Relaxed surfaces of RbZr2TeSeO (P4/mmm)

Miller indices refer to the conventional cell with roughly a = 4.3 Å, c = 16.1 Å. A slab's termination, or an adsorbate's site, needn't be the most stable one. Unless it was free, the lattice is the bulk crystal's, which may come from another functional.

A (001) slab (4 O, 4 Rb, 4 Se, 4 Te and 8 Zr atoms), relaxed in r2SCAN+rVV10:
24
Lattice="6.0917 0 0 0 6.0917 0 0 0 32.0948" pbc="T T F"
Rb 0 0 8.34
Te 3.046 0 10.132
Te 0 3.046 10.132
Zr 1.524 1.524 12.209
Zr 4.567 1.524 12.209
Zr 1.524 4.567 12.209
Zr 4.567 4.567 12.209
O 3.046 3.046 12.443
O 0 0 12.45
Se 3.046 0 14.094
Se 0 3.046 14.094
Rb 0 0 16.047
Rb 3.046 3.046 16.048
Se 3.046 0 18.001
Se 0 3.046 18.001
O 3.046 3.046 19.645
O 0 0 19.652
Zr 1.522 1.522 19.885
Zr 4.57 1.522 19.885
Zr 1.522 4.57 19.885
Zr 4.57 4.57 19.885
Te 3.046 0 21.963
Te 0 3.046 21.963
Rb 3.046 3.046 23.754

A (001) slab with SeTeZr2O beyond the crystal's formula (4 O, 3 Rb, 4 Se, 4 Te and 8 Zr atoms), relaxed in r2SCAN+rVV10:
23
Lattice="4.3075 0 0 0 4.3075 0 0 0 43.91" pbc="T T F"
Te 2.154 2.154 8.059
Zr 2.154 0 10.093
Zr 0 2.154 10.093
O 0 0 10.429
Se 2.154 2.154 11.945
Rb 0 0 13.879
Se 2.154 2.154 15.808
O 0 0 17.423
Zr 2.154 0 17.681
Zr 0 2.154 17.681
Te 2.154 2.154 19.758
Rb 0 0 21.955
Te 2.154 2.154 24.152
Zr 2.154 0 26.229
Zr 0 2.154 26.229
O 0 0 26.487
Se 2.154 2.154 28.102
Rb 0 0 30.031
Se 2.154 2.154 31.965
O 0 0 33.481
Zr 2.154 0 33.817
Zr 0 2.154 33.817
Te 2.154 2.154 35.851
